Relaxed structures from a DFT study of the aqueous cleavage of the As-O bond of As(OH)2-OAs(OH)2 (a cluster model of the native oxide of a III-V compound of As) by water; 3 further explicit waters

They can include metastable forms and fragments. Learned potentials proposed many of the starting structures.

The reactants' complex (2 As, 12 H and 9 O atoms, singlet), relaxed in B3LYP-D4 in a continuum of water:
23
pbc="F F F"
O -0.527 -1.63 2.202
As -1.104 0.051 2.572
O 0.449 0.94 2.688
O -1.495 0.541 0.836
As -2.496 -0.36 -0.402
O -2.82 -1.888 0.517
O -1.116 -0.93 -1.439
O -0.286 1.11 -3.074
O 2.085 0.873 0.466
O 1.1 -1.585 0.017
O 0.117 2.341 -0.599
H 0.123 -1.652 1.451
H 1.059 0.84 1.913
H -2.058 -2.127 1.089
H -0.322 -1.221 -0.918
H 0.543 0.851 -3.505
H -0.571 0.311 -2.565
H 1.494 1.511 -0.021
H 2.974 1.258 0.479
H 1.726 -2.285 -0.224
H 1.623 -0.75 0.111
H 0.003 2.013 -1.521
H -0.502 1.787 -0.071

The products' complex (2 As, 12 H and 9 O atoms, singlet), relaxed in B3LYP-D4 in a continuum of water:
23
pbc="F F F"
O 2.489 0.006 -2.25
As 0.745 0.209 -2.817
O 0.257 -1.412 -2.246
O 0.166 1.228 -1.432
As 1.775 -0.96 1.396
O 0.479 -1.8 0.405
O 3.056 -1.08 0.164
O -2.466 0.63 -0.904
O 1.277 0.756 0.995
O -1.943 -0.849 1.294
O -0.776 1.169 2.759
H 3.011 0.798 -2.463
H 0.382 -1.534 -1.262
H 2.807 -0.675 -0.711
H -0.414 -1.57 0.771
H -1.542 0.904 -1.128
H -1.315 0.461 2.332
H 0.579 1.029 1.647
H -2.934 1.454 -0.702
H -2.694 -1.404 1.557
H -2.239 -0.339 0.493
H -1.3 1.979 2.664
H 0.6 1 -0.562

An intermediate (2 As, 12 H and 9 O atoms, singlet), relaxed in B3LYP-D4 in a continuum of water:
23
pbc="F F F"
O -1.372 1.741 -2.821
As -1.482 2.409 -1.171
O 0.202 2.109 -0.597
O -2.223 0.856 -0.411
As -1.085 -1.01 0.435
O -1.001 -0.223 2.044
O 0.358 -0.502 -0.326
O 0.405 2.121 2.145
O 0.102 -2.924 1.497
O 2.453 -1.682 0.834
O 0.148 -0.491 -2.989
H -0.827 0.905 -2.894
H 0.374 1.119 -0.539
H -0.406 0.575 2.08
H -2.878 1.111 0.263
H 0.39 2.269 1.169
H 1.344 2.052 2.376
H -0.011 -3.687 0.907
H 1.04 -2.634 1.366
H 1.765 -1.124 0.377
H 2.811 -1.121 1.539
H -0.356 -1.265 -3.282
H 0.25 -0.604 -2.002
